Relaxed crystal structures

Li4Ni3MnO8 (R-3m), relaxed in r2SCAN:
{"group": "R-3m", "cell": {"a": 5.748, "c": 14.117}, "sites": [["Li", "3a", 0, 0, 0], ["Li", "9e", 0.5, 0, 0], ["Ni", "9d", 0.5, 0, 0.5], ["Mn", "3b", 0, 0, 0.5], ["O", "6c", 0, 0, 0.2357], ["O", "18h", 0.1581, 0.8419, 0.5766]]}

Ba2NiMnO6 (R-3m), relaxed in r2SCAN:
{"group": "R-3m", "cell": {"a": 5.651, "c": 27.432}, "sites": [["Ba", "6c", 0, 0, 0.1278], ["Ba", "6c", 0, 0, 0.2868], ["Ni", "3a", 0, 0, 0], ["Ni", "3b", 0, 0, 0.5], ["Mn", "6c", 0, 0, 0.4074], ["O", "18h", 0.4786, 0.5214, 0.1231], ["O", "18h", 0.4965, 0.5035, 0.2917]]}

Sr2NiMnO6 (R-3m), relaxed in r2SCAN:
{"group": "R-3m", "cell": {"a": 5.417, "c": 26.971}, "sites": [["Sr", "6c", 0, 0, 0.1252], ["Sr", "6c", 0, 0, 0.289], ["Ni", "3a", 0, 0, 0], ["Ni", "3b", 0, 0, 0.5], ["Mn", "6c", 0, 0, 0.4089], ["O", "18h", 0.4857, 0.5143, 0.123], ["O", "18h", 0.5041, 0.4959, 0.2923]]}

Ni4MnO8 (C2/m), relaxed in r2SCAN:
{"group": "C2/m", "cell": {"a": 9.911, "b": 5.545, "c": 5.704, "beta": 124.36}, "sites": [["Ni", "2a", 0, 0, 0], ["Ni", "2c", 0, 0, 0.5], ["Ni", "4e", 0.25, 0.25, 0], ["Mn", "2b", 0, 0.5, 0], ["O", "4i", 0.2265, 0, 0.1898], ["O", "4i", 0.2616, 0, 0.789], ["O", "8j", 0.0012, 0.2416, 0.2263]]}

Li2Ni3MnO8 (R-3m), relaxed in r2SCAN:
{"group": "R-3m", "cell": {"a": 5.703, "c": 13.898}, "sites": [["Li", "6c", 0, 0, 0.3749], ["Ni", "9d", 0.5, 0, 0.5], ["Mn", "3a", 0, 0, 0], ["O", "6c", 0, 0, 0.2352], ["O", "18h", 0.1845, 0.8155, 0.5807]]}

Na4Ni3MnO8 (R-3m), relaxed in r2SCAN:
{"group": "R-3m", "cell": {"a": 5.908, "c": 15.652}, "sites": [["Na", "3a", 0, 0, 0], ["Na", "9e", 0.5, 0, 0], ["Ni", "9d", 0.5, 0, 0.5], ["Mn", "3b", 0, 0, 0.5], ["O", "6c", 0, 0, 0.2268], ["O", "18h", 0.1581, 0.8419, 0.5666]]}

Na4Ni3MnO8 (R-3m), relaxed in PBE+U:
{"group": "R-3m", "cell": {"a": 6.054, "c": 16.005}, "sites": [["Na", "3a", 0, 0, 0], ["Na", "9e", 0.5, 0, 0], ["Ni", "9d", 0.5, 0, 0.5], ["Mn", "3b", 0, 0, 0.5], ["O", "6c", 0, 0, 0.2297], ["O", "18h", 0.1569, 0.8431, 0.5667]]}

Li3Ni4MnO8 (R-3m), relaxed in r2SCAN:
{"group": "R-3m", "cell": {"a": 5.772, "c": 14.062}, "sites": [["Ni", "3a", 0, 0, 0], ["Li", "9e", 0.5, 0, 0], ["Ni", "9d", 0.5, 0, 0.5], ["Mn", "3b", 0, 0, 0.5], ["O", "6c", 0, 0, 0.2378], ["O", "18h", 0.1602, 0.8398, 0.58]]}

Li3Ni3MnO8 (C2/m), relaxed in r2SCAN:
{"group": "C2/m", "cell": {"a": 9.667, "b": 5.779, "c": 5.847, "beta": 125.04}, "sites": [["Li", "2a", 0, 0, 0], ["Li", "4e", 0.25, 0.25, 0], ["Ni", "2d", 0, 0.5, 0.5], ["Ni", "4f", 0.25, 0.25, 0.5], ["Mn", "2c", 0, 0, 0.5], ["O", "4i", 0.238, 0, 0.705], ["O", "4i", 0.2659, 0, 0.2643], ["O", "8j", 0.0125, 0.2353, 0.2883]]}

NaNiMnO4 (R-3m), relaxed in r2SCAN:
{"group": "R-3m", "cell": {"a": 2.901, "c": 58.508}, "sites": [["Ni", "3a", 0, 0, 0], ["Ni", "3b", 0, 0, 0.5], ["Na", "6c", 0, 0, 0.3773], ["Mn", "6c", 0, 0, 0.7578], ["O", "6c", 0, 0, 0.6845], ["O", "6c", 0, 0, 0.0726], ["O", "6c", 0, 0, 0.4396], ["O", "6c", 0, 0, 0.8181]]}

Zn2Ni3MnO8 (R-3m), relaxed in r2SCAN:
{"group": "R-3m", "cell": {"a": 5.794, "c": 14.337}, "sites": [["Zn", "6c", 0, 0, 0.3681], ["Ni", "9d", 0.5, 0, 0.5], ["Mn", "3a", 0, 0, 0], ["O", "6c", 0, 0, 0.2307], ["O", "18h", 0.1828, 0.8172, 0.5861]]}

Ag4Ni3MnO8 (R-3m), relaxed in r2SCAN:
{"group": "R-3m", "cell": {"a": 5.879, "c": 18.444}, "sites": [["Ag", "3a", 0, 0, 0], ["Ag", "9e", 0.5, 0, 0], ["Ni", "9d", 0.5, 0, 0.5], ["Mn", "3b", 0, 0, 0.5], ["O", "6c", 0, 0, 0.1154], ["O", "18h", 0.4926, 0.5074, 0.1122]]}

Na2Ni3MnO8 (C2/m), relaxed in r2SCAN:
{"group": "C2/m", "cell": {"a": 10.046, "b": 5.545, "c": 6.629, "beta": 122.39}, "sites": [["Na", "4i", 0.3344, 0, 0.4831], ["Ni", "2a", 0, 0, 0], ["Ni", "4e", 0.25, 0.25, 0], ["Mn", "2b", 0, 0.5, 0], ["O", "4i", 0.1087, 0, 0.843], ["O", "4i", 0.3972, 0, 0.1737], ["O", "8j", 0.1363, 0.2492, 0.1903]]}
